Relaxed crystal structures

K2PdBr2Cl2 (Cmmm), relaxed in r2SCAN+rVV10:
{"group": "Cmmm", "cell": {"a": 9.526, "b": 10.661, "c": 4.119}, "sites": [["K", "4e", 0.25, 0.25, 0], ["Pd", "2c", 0.5, 0, 0.5], ["Br", "4h", 0.242, 0, 0.5], ["Cl", "4j", 0, 0.2828, 0.5]]}

Cs2PdI2Cl4 (I4/mmm), relaxed in r2SCAN+rVV10:
{"group": "I4/mmm", "cell": {"a": 8.08, "c": 8.82}, "sites": [["Pd", "2a", 0, 0, 0], ["Cs", "4d", 0, 0.5, 0.25], ["Cl", "8h", 0.2026, 0.2026, 0], ["I", "4e", 0, 0, 0.3391]]}

Cs2PdI3Cl (Amm2), relaxed in r2SCAN+rVV10:
{"group": "Amm2", "cell": {"a": 4.937, "b": 10.586, "c": 11.93}, "sites": [["Pd", "2a", 0, 0, 0], ["Cl", "2a", 0, 0, 0.199], ["I", "2a", 0, 0, 0.7823], ["I", "4d", 0, 0.25, 0.0004], ["Cs", "4e", 0.5, 0.2241, 0.2489]]}

Cs3PdCl (R3c), relaxed in r2SCAN+rVV10:
{"group": "R3c", "cell": {"a": 8.766, "c": 21.984}, "sites": [["Pd", "6a", 0, 0, 0], ["Cl", "6a", 0, 0, 0.2821], ["Cs", "18b", 0.04, 0.3777, 0.0533]]}

Cs2Pd (P63/mmc), relaxed in r2SCAN+rVV10:
{"group": "P6_3/mmc", "cell": {"a": 5.838, "c": 7.865}, "sites": [["Cs", "2a", 0, 0, 0], ["Cs", "2d", "1/3", "2/3", 0.75], ["Pd", "2c", "1/3", "2/3", 0.25]]}

Cs2PdBr3Cl (Amm2), relaxed in r2SCAN+rVV10:
{"group": "Amm2", "cell": {"a": 4.757, "b": 10.505, "c": 11.021}, "sites": [["Pd", "2a", 0, 0, 0], ["Cl", "2a", 0, 0, 0.2119], ["Br", "2a", 0, 0, 0.7782], ["Br", "4d", 0, 0.2343, 0.0005], ["Cs", "4e", 0.5, 0.2396, 0.2508]]}

Fr2PdBr2Cl2 (Cmmm), relaxed in r2SCAN+rVV10:
{"group": "Cmmm", "cell": {"a": 10.195, "b": 11.27, "c": 4.865}, "sites": [["Fr", "4e", 0.25, 0.25, 0], ["Pd", "2c", 0.5, 0, 0.5], ["Br", "4h", 0.2585, 0, 0.5], ["Cl", "4j", 0, 0.2942, 0.5]]}

Cs2PdI4Cl (Amm2), relaxed in r2SCAN+rVV10:
{"group": "Amm2", "cell": {"a": 5.616, "b": 9.633, "c": 11.926}, "sites": [["Cs", "4d", 0, 0.2262, 0], ["Pd", "2b", 0.5, 0, 0.2536], ["I", "2a", 0, 0, 0.2597], ["I", "2b", 0.5, 0, 0.4751], ["I", "4e", 0.5, 0.2169, 0.754], ["Cl", "2b", 0.5, 0, 0.0508]]}

Fr4Pd2Br5Cl3 (Pmm2), relaxed in r2SCAN+rVV10:
{"group": "Pmm2", "cell": {"a": 4.885, "b": 10.422, "c": 11.207}, "sites": [["Pd", "1a", 0, 0, 0], ["Cl", "1a", 0, 0, 0.208], ["Br", "1a", 0, 0, 0.7817], ["Br", "2g", 0, 0.2363, -0.0001], ["Pd", "1b", 0, 0.5, 0.4979], ["Cl", "1b", 0, 0.5, 0.7051], ["Cl", "1b", 0, 0.5, 0.291], ["Br", "2g", 0, 0.2639, 0.4986], ["Fr", "2h", 0.5, 0.2492, 0.2494], ["Fr", "2h", 0.5, 0.2599, 0.7495]]}

Fr2PdBr2Cl2 (Pmm2), relaxed in r2SCAN+rVV10:
{"group": "Pmm2", "cell": {"a": 4.842, "b": 7.634, "c": 7.634}, "sites": [["Pd", "1a", 0, 0, 0], ["Br", "2g", 0, 0.2274, 0.2259], ["Cl", "2g", 0, 0.2157, 0.7832], ["Fr", "1c", 0.5, 0, 0.5171], ["Fr", "1d", 0.5, 0.5, 0.9764]]}

Fr2PdBr2Cl2 (Cmce), relaxed in r2SCAN+rVV10:
{"group": "Cmce", "cell": {"a": 16.639, "b": 7.647, "c": 7.647}, "sites": [["Pd", "4a", 0, 0, 0], ["Cl", "8d", 0.1432, 0, 0], ["Fr", "8d", 0.3536, 0, 0], ["Br", "8f", 0, 0.2304, 0.2304]]}

Fr2PdBr2Cl2 (Cmce), relaxed in r2SCAN+rVV10:
{"group": "Cmce", "cell": {"a": 16.859, "b": 7.621, "c": 7.621}, "sites": [["Pd", "4a", 0, 0, 0], ["Br", "8d", 0.1479, 0, 0], ["Fr", "8d", 0.3654, 0, 0], ["Cl", "8f", 0, 0.2162, 0.2162]]}

Cs2PdBr3Cl (Cmc21), relaxed in r2SCAN+rVV10:
{"group": "Cmc2_1", "cell": {"a": 16.759, "b": 7.61, "c": 7.59}, "sites": [["Pd", "4a", 0, 0.2535, 0], ["Cl", "4a", 0, 0.4735, 0.2195], ["Br", "4a", 0, 0.0252, 0.771], ["Br", "8b", 0.1498, 0.2506, -0.0017], ["Cs", "8b", 0.3636, 0.238, -0.0042]]}

Cs2PdI2Cl2 (Cmce), relaxed in r2SCAN+rVV10:
{"group": "Cmce", "cell": {"a": 17.282, "b": 7.741, "c": 7.741}, "sites": [["Pd", "4a", 0, 0, 0], ["I", "8d", 0.1543, 0, 0], ["Cs", "8d", 0.3757, 0, 0], ["Cl", "8f", 0, 0.2131, 0.2131]]}

Fr2PdBr2Cl2 (I4/mmm), relaxed in r2SCAN+rVV10:
{"group": "I4/mmm", "cell": {"a": 5.167, "c": 17.415}, "sites": [["Pd", "2a", 0, 0, 0], ["Cl", "4c", 0, 0.5, 0], ["Br", "4e", 0, 0, 0.1489], ["Fr", "4e", 0, 0, 0.3612]]}

Cs2PdCl4 (Cmce), relaxed in r2SCAN+rVV10:
{"group": "Cmce", "cell": {"a": 16.086, "b": 7.393, "c": 7.393}, "sites": [["Pd", "4a", 0, 0, 0], ["Cl", "8d", 0.1474, 0, 0], ["Cs", "8d", 0.3607, 0, 0], ["Cl", "8f", 0, 0.223, 0.223]]}
